Relaxed structures from a DFT study of Ir on Os's site at the I2 stacking fault on (0001) in Os (P63/mmc)

They can include metastable forms and reference structures, such as a clean host or a free molecule. Learned potentials proposed many of the starting structures, and made any amorphous part.

A guest at one site (IrOs143), relaxed in r2SCAN:
144
Lattice="8.2144 -4.7426 0 0 9.4852 0 -1.3691 -0.7904 25.9871" pbc="T T T"
Os 6.845 -3.953 2.115
Os 2.737 -1.581 2.114
Os 5.475 -1.582 2.116
Os 1.368 0.79 2.118
Os 4.106 0.79 2.114
Os 6.844 0.79 2.115
Os 0 3.161 2.114
Os 2.737 3.161 2.114
Os 5.475 3.161 2.116
Os 1.368 5.533 2.116
Os 4.106 5.532 2.115
Os -0.001 7.904 2.115
Os 4.106 -2.371 4.275
Os 6.845 -2.372 4.277
Os -0.001 -0.001 4.275
Os 2.738 -0.001 4.275
Os 5.475 -0.001 4.275
Os 1.368 2.372 4.275
Os 4.107 2.371 4.277
Os 6.845 2.371 4.275
Os -0.001 4.742 4.275
Os 2.737 4.742 4.275
Os 5.476 4.742 4.275
Os 1.368 7.113 4.277
Os 6.846 -3.954 6.443
Os 2.74 -1.579 6.442
Os 5.478 -1.581 6.446
Os 1.369 0.791 6.441
Os 4.107 0.788 6.443
Os 6.846 0.791 6.444
Os 0.002 3.163 6.442
Os 2.736 3.163 6.443
Os 5.475 3.161 6.445
Os 1.369 5.535 6.446
Os 4.108 5.533 6.444
Os -0.002 7.906 6.443
Os 4.108 -2.372 8.583
Os 6.849 -2.373 8.586
Os 0 0 8.579
Os 2.74 0 8.579
Os 5.478 0.001 8.583
Os 1.37 2.373 8.579
Os 4.106 2.37 8.586
Os 6.846 2.371 8.583
Os 0 4.744 8.583
Os 2.74 4.744 8.583
Os 5.476 4.743 8.583
Os 1.37 7.118 8.586
Os 6.827 -3.959 10.746
Os 2.745 -1.593 10.747
Os 5.471 -1.584 10.746
Os 4.116 0.784 10.746
Os 6.841 0.788 10.743
Os -0.007 3.173 10.747
Os 2.737 3.173 10.746
Os 5.473 3.16 10.745
Os 1.364 5.53 10.746
Os 4.103 5.531 10.743
Os -0.015 7.892 10.746
Ir 1.364 0.788 10.756
Os 5.482 -3.16 13.002
Os 1.373 -0.795 13.009
Os 4.108 -0.786 12.997
Os 6.851 -0.788 13.003
Os -0.002 1.586 13.009
Os 2.749 1.587 13.009
Os 5.48 1.582 13.002
Os 1.374 3.951 12.997
Os 4.11 3.955 13.002
Os 6.854 3.957 12.997
Os 0.004 6.327 13.002
Os 2.743 6.328 13.003
Os 4.107 -2.372 15.163
Os 6.844 -2.371 15.161
Os -0.001 -0.001 15.162
Os 2.737 -0.001 15.161
Os 5.476 -0.001 15.163
Os 1.368 2.371 15.161
Os 4.107 2.371 15.161
Os 6.843 2.371 15.163
Os 0 4.743 15.163
Os 2.737 4.743 15.163
Os 5.475 4.741 15.163
Os 1.368 7.113 15.161
Os 5.476 -3.162 17.303
Os 1.369 -0.79 17.303
Os 4.107 -0.791 17.302
Os 6.846 -0.79 17.303
Os 0 1.581 17.303
Os 2.738 1.581 17.302
Os 5.476 1.58 17.303
Os 1.369 3.952 17.302
Os 4.106 3.952 17.303
Os 6.845 3.952 17.302
Os -0.001 6.324 17.303
Os 2.738 6.324 17.303
Os 4.108 -2.371 19.472
Os 6.846 -2.371 19.47
Os 0.001 0 19.472
Os 2.739 0 19.471
Os 5.477 0 19.472
Os 1.37 2.372 19.471
Os 4.108 2.372 19.47
Os 6.846 2.372 19.471
Os 0.001 4.743 19.472
Os 2.739 4.743 19.472
Os 5.477 4.743 19.471
Os 1.37 7.114 19.47
Os 5.478 -3.161 21.631
Os 1.37 -0.79 21.631
Os 4.108 -0.79 21.63
Os 6.847 -0.79 21.631
Os 0.001 1.581 21.631
Os 2.739 1.581 21.632
Os 5.477 1.582 21.631
Os 1.37 3.953 21.63
Os 4.108 3.953 21.631
Os 6.847 3.953 21.63
Os 0.001 6.324 21.631
Os 2.739 6.324 21.631
Os 4.107 -2.371 23.787
Os 6.845 -2.371 23.786
Os 0 0 23.789
Os 2.738 0 23.787
Os 5.476 0 23.787
Os 1.369 2.372 23.787
Os 4.107 2.371 23.786
Os 6.845 2.371 23.787
Os 0 4.743 23.787
Os 2.738 4.743 23.787
Os 5.476 4.742 23.787
Os 1.369 7.114 23.786
Os 5.476 -3.162 25.947
Os 1.369 -0.79 25.946
Os 4.107 -0.791 25.947
Os 6.845 -0.79 25.947
Os 0 1.581 25.946
Os 2.738 1.581 25.948
Os 5.476 1.581 25.947
Os 1.369 3.952 25.947
Os 4.107 3.952 25.947
Os 6.845 3.952 25.945
Os 0 6.324 25.947
Os 2.738 6.323 25.947

A guest at one site (IrOs143), relaxed in r2SCAN:
144
Lattice="8.2144 -4.7426 0 0 9.4852 0 -1.3691 -0.7904 25.9871" pbc="T T T"
Os 6.844 -3.952 2.115
Os 2.737 -1.581 2.117
Os 5.475 -1.582 2.116
Os 1.369 0.79 2.114
Os 4.106 0.79 2.116
Os 6.845 0.79 2.115
Os -0.001 3.161 2.117
Os 2.737 3.161 2.116
Os 5.475 3.161 2.117
Os 1.368 5.533 2.116
Os 4.106 5.533 2.115
Os -0.001 7.903 2.115
Os 4.106 -2.371 4.277
Os 6.843 -2.373 4.276
Os 0 0 4.273
Os 2.738 0.002 4.276
Os 5.476 0 4.276
Os 1.371 2.37 4.276
Os 4.107 2.371 4.277
Os 6.847 2.369 4.276
Os -0.001 4.741 4.277
Os 2.737 4.742 4.276
Os 5.475 4.745 4.276
Os 1.367 7.112 4.276
Os 6.843 -3.951 6.432
Os 2.738 -1.58 6.443
Os 5.476 -1.579 6.444
Os 1.372 0.792 6.432
Os 4.109 0.79 6.443
Os 6.845 0.79 6.444
Os 0.001 3.161 6.443
Os 2.739 3.164 6.443
Os 5.477 3.162 6.444
Os 1.37 5.532 6.444
Os 4.106 5.533 6.444
Os 0 7.902 6.432
Os 4.108 -2.371 8.584
Os 6.842 -2.369 8.584
Ir 0.001 0.001 8.587
Os 2.742 0.003 8.584
Os 5.478 0.001 8.585
Os 1.374 2.373 8.584
Os 4.108 2.372 8.584
Os 6.847 2.368 8.584
Os 0.001 4.743 8.584
Os 2.739 4.743 8.585
Os 5.475 4.746 8.584
Os 1.369 7.11 8.584
Os 2.734 -1.584 10.742
Os 5.473 -1.588 10.748
Os 4.099 0.79 10.748
Os 6.845 0.791 10.748
Os -0.005 3.16 10.742
Os 2.734 3.155 10.748
Os 5.47 3.158 10.742
Os 1.361 5.534 10.748
Os 4.107 5.532 10.748
Os 6.829 -3.947 10.76
Os 1.379 0.796 10.76
Os -0.004 7.887 10.76
Os 5.484 -3.163 12.995
Os 1.371 -0.786 13.002
Os 4.116 -0.788 13.001
Os 6.847 -0.784 13.001
Os 0.005 1.58 13.002
Os 2.736 1.58 12.996
Os 5.479 1.579 13
Os 1.376 3.958 13.001
Os 4.107 3.955 13
Os 6.852 3.956 13.003
Os 0.002 6.331 12.995
Os 2.745 6.322 13.001
Os 4.105 -2.371 15.164
Os 6.844 -2.371 15.163
Os -0.001 -0.001 15.164
Os 2.737 -0.001 15.163
Os 5.475 -0.001 15.161
Os 1.368 2.371 15.163
Os 4.107 2.371 15.164
Os 6.844 2.37 15.163
Os -0.001 4.74 15.164
Os 2.737 4.742 15.161
Os 5.475 4.742 15.163
Os 1.368 7.113 15.163
Os 5.476 -3.162 17.301
Os 1.369 -0.791 17.302
Os 4.107 -0.791 17.303
Os 6.845 -0.791 17.303
Os 0 1.581 17.302
Os 2.738 1.581 17.302
Os 5.476 1.581 17.303
Os 1.368 3.952 17.303
Os 4.107 3.952 17.303
Os 6.845 3.952 17.304
Os 0 6.323 17.301
Os 2.738 6.323 17.303
Os 4.108 -2.371 19.471
Os 6.846 -2.371 19.471
Os 0.001 0 19.47
Os 2.739 0 19.471
Os 5.477 0 19.47
Os 1.37 2.372 19.471
Os 4.108 2.372 19.472
Os 6.846 2.372 19.47
Os 0.001 4.743 19.471
Os 2.739 4.743 19.47
Os 5.477 4.743 19.47
Os 1.37 7.114 19.471
Os 5.477 -3.162 21.63
Os 1.37 -0.789 21.631
Os 4.108 -0.79 21.631
Os 6.846 -0.79 21.632
Os 0.001 1.581 21.631
Os 2.739 1.581 21.631
Os 5.478 1.581 21.631
Os 1.37 3.953 21.631
Os 4.108 3.953 21.631
Os 6.847 3.953 21.633
Os 0.001 6.324 21.63
Os 2.739 6.324 21.632
Os 4.107 -2.371 23.787
Os 6.845 -2.371 23.787
Os 0.001 0 23.786
Os 2.738 0 23.787
Os 5.476 0 23.786
Os 1.369 2.371 23.787
Os 4.107 2.371 23.787
Os 6.845 2.371 23.786
Os 0 4.743 23.787
Os 2.738 4.742 23.786
Os 5.476 4.743 23.786
Os 1.369 7.114 23.787
Os 5.476 -3.162 25.945
Os 1.369 -0.79 25.946
Os 4.107 -0.791 25.947
Os 6.845 -0.79 25.947
Os 0 1.58 25.946
Os 2.738 1.581 25.947
Os 5.477 1.581 25.946
Os 1.369 3.952 25.947
Os 4.107 3.952 25.946
Os 6.845 3.952 25.946
Os 0 6.323 25.945
Os 2.738 6.323 25.947

A guest at one site (IrOs143), relaxed in r2SCAN:
144
Lattice="8.2144 -4.7426 0 0 9.4852 0 -1.3691 -0.7904 25.9871" pbc="T T T"
Os 6.844 -3.955 2.116
Os 2.739 -1.581 2.116
Os 5.476 -1.582 2.117
Os 1.368 0.79 2.111
Os 4.107 0.788 2.116
Os 6.844 0.79 2.115
Os 0.001 3.162 2.116
Os 2.736 3.162 2.116
Os 5.474 3.161 2.117
Os 1.368 5.534 2.117
Os 4.106 5.533 2.115
Os -0.003 7.905 2.116
Os 4.108 -2.373 4.274
Os 6.845 -2.372 4.277
Os -0.002 -0.001 4.266
Os 2.739 -0.001 4.265
Os 5.478 0 4.274
Os 1.368 2.373 4.265
Os 4.106 2.371 4.277
Os 6.844 2.369 4.274
Os -0.002 4.744 4.274
Os 2.739 4.744 4.274
Os 5.473 4.742 4.274
Os 1.368 7.114 4.277
Os 6.84 -3.956 6.445
Os 2.745 -1.584 6.445
Os 5.476 -1.58 6.445
Ir 1.37 0.791 6.442
Os 4.113 0.787 6.444
Os 6.846 0.791 6.444
Os 0.001 3.169 6.445
Os 2.738 3.169 6.444
Os 5.477 3.162 6.444
Os 1.369 5.533 6.445
Os 4.107 5.533 6.444
Os -0.006 7.902 6.445
Os 4.11 -2.373 8.586
Os 6.846 -2.37 8.582
Os 0.001 0 8.594
Os 2.739 0.001 8.594
Os 5.48 0 8.586
Os 1.37 2.372 8.594
Os 4.108 2.372 8.582
Os 6.845 2.37 8.586
Os 0 4.746 8.586
Os 2.74 4.746 8.586
Os 5.475 4.743 8.586
Os 1.37 7.114 8.582
Os 6.843 -3.958 10.743
Os 2.736 -1.58 10.744
Os 5.472 -1.583 10.746
Os 4.102 0.785 10.743
Os 6.841 0.788 10.747
Os -0.001 3.159 10.744
Os 2.731 3.159 10.743
Os 5.472 3.159 10.746
Os 1.365 5.531 10.746
Os 4.103 5.53 10.747
Os -0.006 7.905 10.743
Os 1.365 0.788 10.754
Os 5.481 -3.159 13.002
Os 1.374 -0.79 13.001
Os 4.111 -0.788 13.001
Os 6.849 -0.789 13.002
Os 0.003 1.585 13.001
Os 2.744 1.584 13.001
Os 5.481 1.585 13.002
Os 1.373 3.954 13.001
Os 4.113 3.954 13.002
Os 6.849 3.954 13.001
Os 0.005 6.326 13.002
Os 2.741 6.326 13.002
Os 4.106 -2.372 15.163
Os 6.844 -2.372 15.162
Os -0.001 -0.001 15.162
Os 2.737 -0.001 15.162
Os 5.475 -0.001 15.163
Os 1.368 2.371 15.162
Os 4.106 2.371 15.163
Os 6.844 2.371 15.162
Os -0.001 4.742 15.163
Os 2.737 4.742 15.163
Os 5.475 4.742 15.162
Os 1.368 7.113 15.162
Os 5.476 -3.162 17.302
Os 1.369 -0.79 17.302
Os 4.107 -0.791 17.302
Os 6.845 -0.791 17.302
Os 0 1.58 17.302
Os 2.738 1.581 17.302
Os 5.476 1.581 17.302
Os 1.369 3.952 17.302
Os 4.107 3.952 17.302
Os 6.845 3.952 17.302
Os 0 6.324 17.302
Os 2.738 6.324 17.302
Os 4.108 -2.371 19.471
Os 6.846 -2.371 19.471
Os 0.001 0 19.472
Os 2.739 0 19.471
Os 5.477 0 19.471
Os 1.37 2.372 19.471
Os 4.108 2.372 19.471
Os 6.846 2.372 19.471
Os 0.001 4.743 19.471
Os 2.739 4.743 19.471
Os 5.477 4.743 19.471
Os 1.37 7.115 19.471
Os 5.477 -3.161 21.631
Os 1.37 -0.79 21.631
Os 4.108 -0.79 21.631
Os 6.846 -0.79 21.631
Os 0.001 1.581 21.631
Os 2.739 1.581 21.631
Os 5.477 1.581 21.631
Os 1.37 3.953 21.631
Os 4.108 3.953 21.631
Os 6.846 3.953 21.631
Os 0.001 6.324 21.631
Os 2.739 6.324 21.631
Os 4.107 -2.371 23.786
Os 6.846 -2.371 23.786
Os 0 0 23.787
Os 2.738 0 23.786
Os 5.476 0 23.786
Os 1.369 2.372 23.786
Os 4.107 2.371 23.786
Os 6.845 2.371 23.786
Os 0 4.743 23.786
Os 2.738 4.743 23.786
Os 5.476 4.742 23.786
Os 1.369 7.114 23.786
Os 5.477 -3.162 25.947
Os 1.37 -0.791 25.946
Os 4.107 -0.791 25.947
Os 6.846 -0.791 25.947
Os 0 1.582 25.946
Os 2.738 1.581 25.947
Os 5.476 1.581 25.947
Os 1.369 3.952 25.947
Os 4.107 3.952 25.947
Os 6.845 3.952 25.946
Os 0 6.324 25.947
Os 2.738 6.324 25.947

A guest at one site (IrOs143), relaxed in r2SCAN:
144
Lattice="8.2144 -4.7426 0 0 9.4852 0 -1.3691 -0.7904 25.9871" pbc="T T T"
Os 6.84 -3.956 2.116
Os 2.742 -1.583 2.116
Os 5.475 -1.581 2.116
Ir 1.368 0.79 2.117
Os 4.11 0.787 2.116
Os 6.844 0.79 2.116
Os 0 3.167 2.116
Os 2.736 3.167 2.116
Os 5.476 3.161 2.115
Os 1.368 5.532 2.116
Os 4.106 5.533 2.116
Os -0.006 7.902 2.116
Os 4.107 -2.373 4.277
Os 6.845 -2.372 4.274
Os -0.003 -0.002 4.287
Os 2.74 -0.002 4.287
Os 5.477 0 4.277
Os 1.369 2.374 4.287
Os 4.106 2.371 4.274
Os 6.844 2.369 4.277
Os -0.001 4.744 4.277
Os 2.738 4.744 4.277
Os 5.474 4.742 4.277
Os 1.368 7.114 4.274
Os 6.845 -3.954 6.444
Os 2.74 -1.58 6.444
Os 5.478 -1.581 6.443
Os 1.369 0.791 6.448
Os 4.108 0.789 6.444
Os 6.846 0.791 6.444
Os 0.001 3.163 6.444
Os 2.737 3.163 6.444
Os 5.476 3.161 6.443
Os 1.369 5.535 6.443
Os 4.108 5.533 6.444
Os -0.001 7.905 6.444
Os 4.108 -2.371 8.584
Os 6.846 -2.37 8.584
Os 0 0 8.585
Os 2.74 0 8.585
Os 5.477 0.001 8.584
Os 1.37 2.373 8.585
Os 4.108 2.372 8.584
Os 6.846 2.372 8.584
Os 0.001 4.743 8.584
Os 2.739 4.743 8.584
Os 5.477 4.743 8.584
Os 1.37 7.114 8.584
Os 6.841 -3.955 10.747
Os 2.735 -1.583 10.747
Os 5.473 -1.584 10.746
Os 1.365 0.788 10.747
Os 4.103 0.788 10.747
Os 6.841 0.788 10.746
Os -0.003 3.16 10.747
Os 2.734 3.16 10.747
Os 5.471 3.159 10.746
Os 1.365 5.531 10.746
Os 4.103 5.531 10.746
Os -0.005 7.902 10.747
Os 5.481 -3.16 13
Os 1.373 -0.788 13
Os 4.111 -0.788 13.001
Os 6.85 -0.788 13.001
Os 0.004 1.583 13
Os 2.742 1.583 13.001
Os 5.481 1.583 13.001
Os 1.373 3.954 13.001
Os 4.111 3.955 13.001
Os 6.849 3.954 13
Os 0.003 6.326 13
Os 2.742 6.326 13.001
Os 4.106 -2.372 15.162
Os 6.844 -2.372 15.162
Os -0.001 -0.001 15.163
Os 2.737 -0.001 15.162
Os 5.475 -0.001 15.162
Os 1.368 2.371 15.162
Os 4.106 2.371 15.162
Os 6.844 2.371 15.162
Os -0.001 4.742 15.162
Os 2.737 4.742 15.162
Os 5.475 4.742 15.162
Os 1.368 7.113 15.162
Os 5.476 -3.162 17.302
Os 1.369 -0.79 17.301
Os 4.107 -0.791 17.302
Os 6.845 -0.791 17.302
Os 0 1.581 17.301
Os 2.738 1.581 17.302
Os 5.476 1.581 17.302
Os 1.369 3.952 17.302
Os 4.107 3.952 17.302
Os 6.845 3.952 17.302
Os 0 6.323 17.302
Os 2.738 6.323 17.302
Os 4.108 -2.371 19.471
Os 6.846 -2.371 19.47
Os 0.001 0 19.471
Os 2.739 0 19.47
Os 5.477 0 19.471
Os 1.369 2.372 19.47
Os 4.108 2.372 19.471
Os 6.846 2.372 19.47
Os 0.001 4.743 19.471
Os 2.739 4.743 19.471
Os 5.477 4.742 19.47
Os 1.37 7.115 19.47
Os 5.477 -3.161 21.632
Os 1.371 -0.79 21.63
Os 4.108 -0.79 21.631
Os 6.847 -0.79 21.631
Os 0.001 1.582 21.63
Os 2.739 1.581 21.632
Os 5.477 1.582 21.631
Os 1.37 3.953 21.631
Os 4.108 3.953 21.631
Os 6.846 3.952 21.63
Os 0.001 6.324 21.632
Os 2.739 6.324 21.631
Os 4.108 -2.372 23.788
Os 6.847 -2.37 23.787
Os 0 0 23.783
Os 2.739 -0.002 23.787
Os 5.476 0 23.786
Os 1.368 2.373 23.787
Os 4.106 2.371 23.788
Os 6.843 2.372 23.787
Os 0 4.744 23.788
Os 2.738 4.743 23.786
Os 5.476 4.74 23.787
Os 1.371 7.115 23.787
Os 5.477 -3.162 25.948
Os 1.371 -0.791 25.936
Os 4.109 -0.79 25.946
Os 6.844 -0.789 25.946
Os 0 1.583 25.936
Os 2.737 1.58 25.948
Os 5.475 1.579 25.946
Os 1.37 3.954 25.946
Os 4.105 3.952 25.946
Os 6.843 3.951 25.936
Os 0 6.324 25.948
Os 2.739 6.322 25.946

A guest at one site (IrOs143), relaxed in r2SCAN:
144
Lattice="8.2144 -4.7426 0 0 9.4852 0 -1.3691 -0.7904 25.9871" pbc="T T T"
Os 6.843 -3.952 2.126
Os 2.737 -1.581 2.114
Os 5.474 -1.58 2.117
Os 1.37 0.791 2.126
Os 4.108 0.79 2.117
Os 6.843 0.788 2.117
Os -0.001 3.16 2.114
Os 2.738 3.163 2.117
Os 5.476 3.162 2.114
Os 1.369 5.531 2.117
Os 4.104 5.533 2.117
Os -0.001 7.902 2.126
Os 4.106 -2.371 4.275
Os 6.843 -2.373 4.275
Os 0 0 4.28
Os 2.738 0.002 4.275
Os 5.476 0 4.276
Os 1.37 2.37 4.275
Os 4.107 2.371 4.275
Os 6.846 2.37 4.275
Os -0.001 4.741 4.275
Os 2.737 4.742 4.276
Os 5.475 4.744 4.275
Os 1.367 7.112 4.275
Os 6.845 -3.952 6.445
Os 2.739 -1.581 6.444
Os 5.477 -1.581 6.444
Os 1.37 0.791 6.445
Os 4.107 0.791 6.444
Os 6.846 0.791 6.445
Os 0 3.162 6.444
Os 2.738 3.162 6.444
Os 5.477 3.162 6.444
Os 1.369 5.533 6.444
Os 4.108 5.533 6.445
Os 0 7.904 6.445
Os 4.108 -2.371 8.585
Os 6.846 -2.371 8.585
Os 0.001 0.001 8.584
Os 2.739 0.001 8.585
Os 5.477 0.001 8.585
Os 1.371 2.372 8.585
Os 4.108 2.372 8.585
Os 6.847 2.372 8.585
Os 0.001 4.743 8.585
Os 2.739 4.743 8.585
Os 5.477 4.744 8.585
Os 1.37 7.114 8.585
Os 6.841 -3.955 10.746
Os 2.734 -1.583 10.746
Os 5.472 -1.583 10.746
Os 1.365 0.788 10.746
Os 4.103 0.788 10.746
Os 6.841 0.788 10.746
Os -0.004 3.16 10.746
Os 2.734 3.16 10.746
Os 5.471 3.159 10.745
Os 1.365 5.531 10.746
Os 4.103 5.53 10.746
Os -0.004 7.902 10.746
Os 5.48 -3.16 13.001
Os 1.373 -0.787 13.001
Os 4.111 -0.788 13.001
Os 6.85 -0.788 13.001
Os 0.005 1.583 13.001
Os 2.742 1.583 13.001
Os 5.481 1.583 13.001
Os 1.373 3.955 13.001
Os 4.111 3.955 13.001
Os 6.85 3.955 13.002
Os 0.003 6.326 13.001
Os 2.742 6.326 13.001
Os 4.106 -2.372 15.162
Os 6.844 -2.372 15.162
Os -0.001 -0.001 15.161
Os 2.737 -0.001 15.162
Os 5.475 -0.001 15.162
Os 1.368 2.371 15.162
Os 4.106 2.371 15.162
Os 6.844 2.37 15.162
Os -0.001 4.742 15.162
Os 2.737 4.742 15.162
Os 5.475 4.742 15.162
Os 1.368 7.113 15.162
Os 5.476 -3.162 17.301
Os 1.369 -0.79 17.301
Os 4.107 -0.791 17.302
Os 6.845 -0.791 17.302
Os 0 1.58 17.301
Os 2.738 1.581 17.302
Os 5.476 1.581 17.301
Os 1.369 3.952 17.302
Os 4.107 3.952 17.301
Os 6.845 3.952 17.302
Os -0.001 6.323 17.301
Os 2.738 6.323 17.302
Os 4.108 -2.371 19.471
Os 6.846 -2.371 19.472
Os 0.001 0.001 19.47
Os 2.739 0.001 19.471
Os 5.477 0.001 19.471
Os 1.37 2.371 19.471
Os 4.108 2.372 19.472
Os 6.846 2.371 19.47
Os 0 4.743 19.471
Os 2.739 4.743 19.471
Os 5.476 4.743 19.47
Os 1.37 7.114 19.472
Os 5.476 -3.162 21.631
Os 1.37 -0.788 21.632
Os 4.108 -0.79 21.631
Os 6.846 -0.791 21.632
Os 0.002 1.58 21.632
Os 2.74 1.582 21.632
Os 5.479 1.58 21.632
Os 1.37 3.953 21.631
Os 4.108 3.954 21.632
Os 6.846 3.953 21.627
Os -0.001 6.323 21.631
Os 2.738 6.325 21.632
Os 4.106 -2.37 23.785
Os 6.845 -2.372 23.788
Os 0.002 0.001 23.776
Os 2.74 0 23.785
Os 5.475 -0.002 23.785
Os 1.37 2.373 23.785
Os 4.108 2.372 23.788
Os 6.845 2.369 23.776
Os 0.001 4.741 23.785
Os 2.736 4.743 23.785
Os 5.475 4.743 23.776
Os 1.369 7.114 23.788
Os 5.47 -3.159 25.947
Os 1.374 -0.787 25.947
Os 4.107 -0.79 25.947
Os 6.845 -0.79 25.947
Os 0.006 1.583 25.947
Os 2.738 1.581 25.947
Os 5.477 1.575 25.947
Os 1.369 3.952 25.947
Os 4.102 3.956 25.947
Ir 6.845 3.952 25.946
Os -0.001 6.317 25.947
Os 2.738 6.323 25.947
